Computed properties of Cs3KF4 (R3m)

This crystal was derived from Cs3TlF4 (R3m; itself a constructed crystal) by replacing Tl by K.

How was it computed?
We optimised the atoms and lattice with plane-wave HSE06 in VASP, keeping the symmetry. For comparison we relaxed it with r2SCAN (VASP) and the machine-learned potential SevenNet-l3i5.

Computing times, on virtual CPUs of a shared Intel Xeon server
Method | k-points | One run
HSE06 (VASP) | 3×3×3 | not given
r2SCAN (VASP) | 4×4×4 | not given
SCAN (GPAW) | 4×4×4 | 4.4 min on 2 CPUs
PBE0 (VASP) | 3×3×3 | not given
HSE06+BSE (VASP) | 4×4×4 | not given
SevenNet-l3i5 | n/a | under 1 s on 1 CPU
One run is the wall time to compute the 8-atom cell from scratch, at fixed geometry with those k-points, plus any analysis of its bands, orbitals and charges, which differs between methods. Semilocal runs correct the energies, forces and stresses of HSE06 (VASP) for a coarse k-mesh, and a single run's time leaves them out. The time of a method with +BSE in its name includes its semilocal bands and screening, but not the run whose gap it borrows.

The HSE06 k-mesh is coarse, which can put its gap about 0.05 eV off.

Where are the atoms?
The crystal is trigonal (R3m). Its primitive cell in fractional coordinates:
a, b, c = 5.961, 5.961, 5.961 Å; α, β, γ = 90.05°, 90.05°, 90.05°
F 0.1583 0.1583 0.1583
F 0.6547 0.1202 0.6547
F 0.6547 0.6547 0.1202
F 0.1202 0.6547 0.6547
Cs 0.1561 0.6574 0.1561
Cs 0.1561 0.1561 0.6574
Cs 0.6574 0.1561 0.1561
K 0.6712 0.6712 0.6712

What does the calculation predict?
Property | Method and value
Band gap (eV) | HSE06 gives 6.96, r2SCAN gives 5.86
Formation energy (eV/atom) | HSE06 gives −2.707, r2SCAN gives −2.853, SevenNet-l3i5 gives −2.673
Volume per atom (Å³) | HSE06 gives 26.48, r2SCAN gives 25.77, SevenNet-l3i5 gives 27.37
Bulk modulus (GPa) | SevenNet-l3i5 gives 17
Harmonic-mean electron mass (m_e) | HSE06 gives 0.468, r2SCAN gives 0.466
Harmonic-mean hole mass (m_e) | HSE06 gives 1.85

In HSE06 the gap is direct; the valence edge is mainly F p; the conduction edge is mainly Cs s, K s and F s. Excitons were added by the Bethe-Salpeter equation (HSE06+BSE, in VASP), on PBEsol bands moved rigidly to the gap of HSE06. In tests, such excitons' binding energies lay up to 35% above those of published calculations. The ions are held still. In a polar crystal their screening weakens the real binding, at times severalfold if it is well under 1 eV. The equation's k-mesh and limited bands can put its refractive index 5% off, or 10% near the absorption edge. HSE06's gap is often 1 to 3 eV too narrow in a wide-gap crystal, and about 1 eV in a thin film, which puts the excitons too low by as much, and an index up to 15% too high. In HSE06+BSE, the lowest direct exciton's binding energy is 1.19 eV, the lowest bright exciton's energy is 5.77 eV and the mean refractive index at 589 nm is 1.57. The binding energy counts from the smallest direct gap, and that exciton is bright.

What is known of its stability?
At 0 K, SevenNet-l3i5 finds it unstable, with imaginary vibration in a supercell of 64 atoms (down to 33i cm⁻¹).